Relaxed structures from a DFT study of RuCp2 adsorbed on bare β-Si3N4(0001)

They can include metastable forms and reference structures, such as a clean host or a free molecule. Learned potentials proposed many of the starting structures, and made any amorphous part.

A slab (C10H28N60RuSi45), relaxed in r2SCAN+rVV10 with the first 60 atoms held:
144
Lattice="13.1581 0 0 -6.5791 11.3953 0 0 0 28" pbc="T T F"
H 10.907 0.976 5
H 6.859 1.361 5
H 1.971 1.461 5
H 4.328 4.775 5
H 0.28 5.159 5
H 8.55 5.26 5
H -2.251 8.573 5
H 6.859 8.957 5
H 1.971 9.058 5
H 4.546 1.866 5.36
H -0.657 2.727 5.36
H 9.268 3.005 5.359
H -2.033 5.664 5.36
H 5.922 6.525 5.36
H 2.689 6.803 5.359
H 4.546 9.463 5.36
H -0.657 10.323 5.36
H -3.89 10.602 5.359
N 8.772 0 6.197
Si 10.487 0.212 6.197
Si 7.731 1.379 6.197
Si 1.52 2.207 6.197
N -0.203 2.392 6.197
N 4.609 2.426 6.197
N 8.752 2.779 6.197
N 2.193 3.798 6.197
Si 3.908 4.011 6.197
Si 1.152 5.177 6.197
Si 8.099 6.006 6.197
N -1.97 6.225 6.197
N 6.376 6.191 6.197
N 2.173 6.577 6.197
N -4.386 7.597 6.197
Si -2.672 7.809 6.197
Si 7.731 8.975 6.197
Si 1.52 9.804 6.197
N -0.203 9.989 6.197
N 4.609 10.023 6.197
N -4.406 10.375 6.197
N 4.386 0 7.649
N 10.985 1.02 7.649
N 1.97 1.372 7.649
N 6.782 1.406 7.649
Si 5.059 1.591 7.649
Si -1.152 2.42 7.649
Si 9.251 3.586 7.649
N -2.193 3.799 7.649
N 4.406 4.818 7.649
N 0.203 5.205 7.649
N 8.549 5.171 7.649
Si -1.52 5.389 7.649
Si 5.427 6.218 7.649
Si 2.672 7.384 7.649
N 4.386 7.597 7.649
N -2.173 8.617 7.649
N 1.97 8.969 7.649
N 6.782 9.003 7.649
Si 5.059 9.188 7.649
Si -1.152 10.017 7.649
Si -3.908 11.183 7.649
Si 10.496 0.189 9.076
Si 7.744 1.394 9.076
Si 1.477 2.208 9.071
N -0.247 2.364 9.126
N 4.648 2.423 9.105
N 8.74 2.815 9.113
N 2.178 3.796 9.134
Si 3.912 3.983 9.064
Si 1.145 5.197 9.131
Si 8.072 5.994 9.075
N 6.355 6.148 9.106
N -1.923 6.215 9.111
N 2.175 6.587 9.084
N 8.772 7.586 9.121
Si -2.657 7.783 9.062
Si 7.756 9.001 9.066
Si 1.476 9.79 9.119
N -0.24 9.965 9.11
N 4.658 10.022 9.108
N -4.429 10.424 9.113
N 2.195 11.384 9.133
N 6.804 1.31 10.536
N 1.993 1.447 10.546
N 4.334 4.827 10.524
Si 2.738 7.428 10.484
N 4.435 7.614 10.526
N -2.29 8.672 10.504
N 6.833 8.943 10.539
N 4.36 0.03 10.568
N 10.896 1.001 10.57
Si 5.08 1.59 10.63
Si 9.237 3.584 10.65
N 10.962 3.801 10.623
N 8.575 5.221 10.564
Si -1.495 5.39 10.633
Si 5.415 6.194 10.613
N 1.964 8.973 10.582
Si 5.109 9.195 10.615
Si -1.182 10.048 10.627
Si -3.918 11.229 10.632
Si -1.192 2.389 10.654
N 0.258 5.232 10.654
Si 7.957 1.354 11.782
Si 1.331 2.392 11.785
Si 3.834 3.772 11.755
Si 7.897 6.186 11.781
Si -2.743 7.642 11.75
Si -5.214 9.104 11.797
Si 3.807 11.309 11.792
N 2.399 6.524 11.892
N 4.634 2.412 12.03
N 8.764 2.728 12.022
N -2.03 6.233 11.99
N 6.314 6.206 12.044
N -0.318 9.955 12.026
N 4.662 9.969 12.039
N -0.251 2.397 12.057
Si 1.21 5.311 12.139
Si 1.286 9.68 12.06
N -4.397 10.454 12.056
N 2.189 3.804 12.277
N 8.748 7.632 12.27
N 2.154 11.288 12.291
H 3.671 7.84 12.928
H 0.583 7.704 13.004
C 2.732 7.289 13.072
H -1.294 4.16 13.399
C 1.564 8.26 13.395
C -1.007 4.711 14.282
C 2.73 6.439 14.307
H 3.389 5.588 14.434
Ru 0.56 6.305 14.416
H -2.492 6.361 14.371
C -1.659 5.856 14.828
C 1.451 8.265 14.869
H 0.719 3.507 15.054
C 0.052 4.346 15.173
C 2.256 7.22 15.391
H 0.921 9.004 15.454
C -1.02 6.209 16.033
C 0.047 5.28 16.253
H 2.412 7.026 16.442
H -1.28 7.041 16.67
H 0.725 5.271 17.093

A slab (C10H28N60RuSi45), relaxed in r2SCAN+rVV10 with the first 60 atoms held:
144
Lattice="13.1581 0 0 -6.5791 11.3953 0 0 0 28" pbc="T T F"
H 10.907 0.976 5
H 6.859 1.361 5
H 1.971 1.461 5
H 4.328 4.775 5
H 0.28 5.159 5
H 8.55 5.26 5
H -2.251 8.573 5
H 6.859 8.957 5
H 1.971 9.058 5
H 4.546 1.866 5.36
H -0.657 2.727 5.36
H 9.268 3.005 5.359
H -2.033 5.664 5.36
H 5.922 6.525 5.36
H 2.689 6.803 5.359
H 4.546 9.463 5.36
H -0.657 10.323 5.36
H -3.89 10.602 5.359
N 8.772 0 6.197
Si 10.487 0.212 6.197
Si 7.731 1.379 6.197
Si 1.52 2.207 6.197
N -0.203 2.392 6.197
N 4.609 2.426 6.197
N 8.752 2.779 6.197
N 2.193 3.798 6.197
Si 3.908 4.011 6.197
Si 1.152 5.177 6.197
Si 8.099 6.006 6.197
N -1.97 6.225 6.197
N 6.376 6.191 6.197
N 2.173 6.577 6.197
N -4.386 7.597 6.197
Si -2.672 7.809 6.197
Si 7.731 8.975 6.197
Si 1.52 9.804 6.197
N -0.203 9.989 6.197
N 4.609 10.023 6.197
N -4.406 10.375 6.197
N 4.386 0 7.649
N 10.985 1.02 7.649
N 1.97 1.372 7.649
N 6.782 1.406 7.649
Si 5.059 1.591 7.649
Si -1.152 2.42 7.649
Si 9.251 3.586 7.649
N -2.193 3.799 7.649
N 4.406 4.818 7.649
N 0.203 5.205 7.649
N 8.549 5.171 7.649
Si -1.52 5.389 7.649
Si 5.427 6.218 7.649
Si 2.672 7.384 7.649
N 4.386 7.597 7.649
N -2.173 8.617 7.649
N 1.97 8.969 7.649
N 6.782 9.003 7.649
Si 5.059 9.188 7.649
Si -1.152 10.017 7.649
Si -3.908 11.183 7.649
Si 10.507 0.201 9.061
Si 7.75 1.403 9.063
Si 1.491 2.185 9.133
N -0.232 2.357 9.1
N 4.648 2.421 9.101
N 8.739 2.813 9.109
N 2.194 3.787 9.12
Si 3.909 3.986 9.065
Si 1.166 5.187 9.072
Si 8.057 6.003 9.072
N -1.928 6.223 9.107
N 6.333 6.158 9.12
N 2.151 6.622 9.111
N 8.758 7.587 9.114
Si -2.674 7.78 9.064
Si 7.739 9.001 9.1
Si 1.493 9.797 9.079
N -0.228 9.945 9.123
N 4.629 10.012 9.119
N -4.405 10.398 9.12
N 2.202 11.391 9.136
N 10.912 1.068 10.527
N 6.803 1.316 10.515
N 4.3 4.83 10.533
N 0.232 5.106 10.521
N 8.576 5.218 10.54
N -2.281 8.629 10.533
N 6.802 8.937 10.55
N 4.391 0.003 10.601
N 1.992 1.397 10.591
Si 5.071 1.588 10.605
Si -1.124 2.483 10.628
Si 9.258 3.615 10.619
N -2.207 3.822 10.567
Si -1.483 5.389 10.629
Si 5.398 6.181 10.646
N 4.36 7.586 10.64
N 2.043 9.047 10.582
Si 5.079 9.131 10.577
Si -1.202 9.991 10.627
Si -3.911 11.201 10.639
Si 2.635 7.363 10.658
Si 10.3 0.086 11.718
Si 7.881 1.495 11.787
Si 3.836 3.751 11.764
Si 1.373 5.136 11.784
Si 7.911 6.154 11.786
Si -2.726 7.548 11.764
Si 1.268 9.931 11.799
H 6.526 10.948 11.843
N 4.748 2.449 12.002
N -0.209 2.496 11.986
N 8.802 2.781 12.028
N 6.33 6.145 12.043
N -1.898 6.206 12.035
N 2.125 6.546 12.024
Si 7.793 9.022 12.019
N 4.626 10.115 12.029
Si 1.366 2.043 12.131
N -0.306 9.952 12.065
N -4.422 10.416 12.055
N 8.789 7.561 12.237
N 8.685 0.003 12.263
N 2.21 3.72 12.292
C 5.928 10.563 12.671
H 4.653 0.413 13.344
C 6.563 9.312 13.331
H 5.811 8.538 13.501
H 12.19 1.228 13.644
C 12.602 0.23 13.748
Ru 1.79 0.187 13.943
H 3.486 2.699 14.124
C 3.978 0.526 14.175
C 3.323 1.732 14.557
C 7.167 9.854 14.586
C 6.518 11.078 14.939
H -2.69 9.861 15.032
C -3.022 10.887 15.053
H 7.619 9.191 15.313
C 2.456 1.453 15.645
H 13.025 0.132 15.92
C 2.61 0.068 15.956
H 1.833 2.165 16.164
H -4.493 10.935 16.739
